Relaxed structures: MoSeS on MoSeTe

In the stack, the two sheets are strained by up to about 3% to share a cell.

The stack (Mo25S13Se25Te12), relaxed in r2SCAN+rVV10:
75
Lattice="11.7711 0 0 -5.8856 10.1941 0 0 0 24.3241" pbc="T T F"
Se 1.962 0 6.991
Se 7.847 0 6.991
Se -0.981 1.699 6.991
Se 4.904 1.699 6.991
Se 1.962 3.398 6.991
Se 7.848 3.398 6.991
Se -0.981 5.097 6.991
Se 4.905 5.097 6.991
Se -3.923 6.796 6.991
Se 1.962 6.796 6.991
Se -0.981 8.495 6.991
Se 4.905 8.495 6.991
Mo -0.001 0 8.604
Mo 5.885 0.001 8.606
Mo 2.943 1.701 8.605
Mo 8.827 1.699 8.605
Mo -0.001 3.398 8.606
Mo 5.886 3.398 8.605
Mo -2.942 5.096 8.606
Mo 2.943 5.097 8.606
Mo 0 6.796 8.606
Mo 5.886 6.795 8.604
Mo -2.942 8.496 8.604
Mo 2.942 8.494 8.605
Te 1.961 0.003 10.463
Te 4.904 1.702 10.471
Te 10.786 1.698 10.467
Te 1.959 3.399 10.47
Te 7.848 3.397 10.472
Te -0.981 5.098 10.471
Te 4.907 5.095 10.47
Te -3.92 6.796 10.466
Te 1.963 6.795 10.472
Te -0.979 8.499 10.469
Te 4.905 8.491 10.465
Te 1.961 10.193 10.471
S 5.292 0.428 14.115
S 8.461 1.218 14.114
S -0.139 2.002 14.119
S 3.029 2.783 14.116
S 6.194 3.568 14.113
S -2.407 4.353 14.114
S 0.764 5.137 14.113
S 3.929 5.922 14.115
S 7.097 6.704 14.12
S -1.502 7.485 14.116
S 1.668 8.274 14.114
S 4.837 9.061 14.122
S -3.763 9.839 14.124
Mo 0.311 0.171 15.633
Mo 3.48 0.954 15.631
Mo 6.648 1.739 15.63
Mo 9.818 2.523 15.631
Mo 1.217 3.307 15.631
Mo 4.385 4.091 15.63
Mo 7.553 4.874 15.63
Mo -1.048 5.658 15.631
Mo 2.12 6.444 15.631
Mo 5.289 7.228 15.632
Mo -3.312 8.01 15.632
Mo -0.143 8.795 15.631
Mo 3.026 9.581 15.631
Se 5.29 0.432 17.316
Se 8.459 1.215 17.316
Se -0.143 1.999 17.316
Se 3.027 2.784 17.316
Se 6.195 3.568 17.315
Se -2.406 4.352 17.316
Se 0.763 5.136 17.316
Se 3.932 5.921 17.315
Se 7.101 6.705 17.316
Se -1.501 7.489 17.316
Se 1.669 8.273 17.315
Se 4.837 9.057 17.316
Se -3.765 9.841 17.316
